Relaxed crystal structures

Sc6Os7Al16 (Fm-3m), relaxed in r2SCAN:
{"group": "Fm-3m", "cell": {"a": 12.341}, "sites": [["Sc", "24e", 0.2856, 0, 0], ["Os", "4a", 0, 0, 0], ["Os", "24d", 0, 0.25, 0.25], ["Al", "32f", 0.1211, 0.1211, 0.1211], ["Al", "32f", 0.3366, 0.3366, 0.3366]]}

Sc6Ir16Si7 (Fm-3m), relaxed in r2SCAN:
{"group": "Fm-3m", "cell": {"a": 12.015}, "sites": [["Sc", "24e", 0.2909, 0, 0], ["Si", "4a", 0, 0, 0], ["Si", "24d", 0, 0.25, 0.25], ["Ir", "32f", 0.1187, 0.1187, 0.1187], ["Ir", "32f", 0.3412, 0.3412, 0.3412]]}

Sc6Ru8Ir8Si7 (Fm-3m), relaxed in r2SCAN:
{"group": "Fm-3m", "cell": {"a": 12.033}, "sites": [["Sc", "24e", 0.2864, 0, 0], ["Si", "4a", 0, 0, 0], ["Si", "24d", 0, 0.25, 0.25], ["Ru", "32f", 0.1167, 0.1167, 0.1167], ["Ir", "32f", 0.3314, 0.3314, 0.3314]]}

Sc6Rh8Ir8Si7 (Fm-3m), relaxed in r2SCAN:
{"group": "Fm-3m", "cell": {"a": 11.988}, "sites": [["Sc", "24e", 0.2912, 0, 0], ["Si", "4a", 0, 0, 0], ["Si", "24d", 0, 0.25, 0.25], ["Rh", "32f", 0.1178, 0.1178, 0.1178], ["Ir", "32f", 0.3391, 0.3391, 0.3391]]}

Sc6Ni8Ir8Si7 (Fm-3m), relaxed in r2SCAN:
{"group": "Fm-3m", "cell": {"a": 11.779}, "sites": [["Sc", "24e", 0.2892, 0, 0], ["Si", "4a", 0, 0, 0], ["Si", "24d", 0, 0.25, 0.25], ["Ni", "32f", 0.1157, 0.1157, 0.1157], ["Ir", "32f", 0.3347, 0.3347, 0.3347]]}

Sc6Co8Ir8Si7 (Fm-3m), relaxed in r2SCAN:
{"group": "Fm-3m", "cell": {"a": 11.712}, "sites": [["Sc", "24e", 0.2912, 0, 0], ["Si", "4a", 0, 0, 0], ["Si", "24d", 0, 0.25, 0.25], ["Ir", "32f", 0.1211, 0.1211, 0.1211], ["Co", "32f", 0.3273, 0.3273, 0.3273]]}

Sc6Ni8Ru8Si7 (Fm-3m), relaxed in r2SCAN:
{"group": "Fm-3m", "cell": {"a": 11.667}, "sites": [["Sc", "24e", 0.2883, 0, 0], ["Si", "4a", 0, 0, 0], ["Si", "24d", 0, 0.25, 0.25], ["Ru", "32f", 0.1231, 0.1231, 0.1231], ["Ni", "32f", 0.3333, 0.3333, 0.3333]]}

Sc6Rh8Ir8Ge7 (Fm-3m), relaxed in r2SCAN:
{"group": "Fm-3m", "cell": {"a": 12.16}, "sites": [["Sc", "24e", 0.2902, 0, 0], ["Ge", "4a", 0, 0, 0], ["Ge", "24d", 0, 0.25, 0.25], ["Rh", "32f", 0.1185, 0.1185, 0.1185], ["Ir", "32f", 0.3395, 0.3395, 0.3395]]}

Sc6Ni8Pt8Si7 (Fm-3m), relaxed in r2SCAN:
{"group": "Fm-3m", "cell": {"a": 11.779}, "sites": [["Sc", "24e", 0.297, 0, 0], ["Si", "4a", 0, 0, 0], ["Si", "24d", 0, 0.25, 0.25], ["Pt", "32f", 0.1211, 0.1211, 0.1211], ["Ni", "32f", 0.3348, 0.3348, 0.3348]]}

Sc6Os7Al8Si8 (Fm-3m), relaxed in r2SCAN:
{"group": "Fm-3m", "cell": {"a": 12.104}, "sites": [["Sc", "24e", 0.2976, 0, 0], ["Os", "4a", 0, 0, 0], ["Os", "24d", 0, 0.25, 0.25], ["Al", "32f", 0.1213, 0.1213, 0.1213], ["Si", "32f", 0.3412, 0.3412, 0.3412]]}

Sc6Ni8Rh8Si7 (Fm-3m), relaxed in r2SCAN:
{"group": "Fm-3m", "cell": {"a": 11.657}, "sites": [["Sc", "24e", 0.291, 0, 0], ["Si", "4a", 0, 0, 0], ["Si", "24d", 0, 0.25, 0.25], ["Rh", "32f", 0.1214, 0.1214, 0.1214], ["Ni", "32f", 0.3335, 0.3335, 0.3335]]}
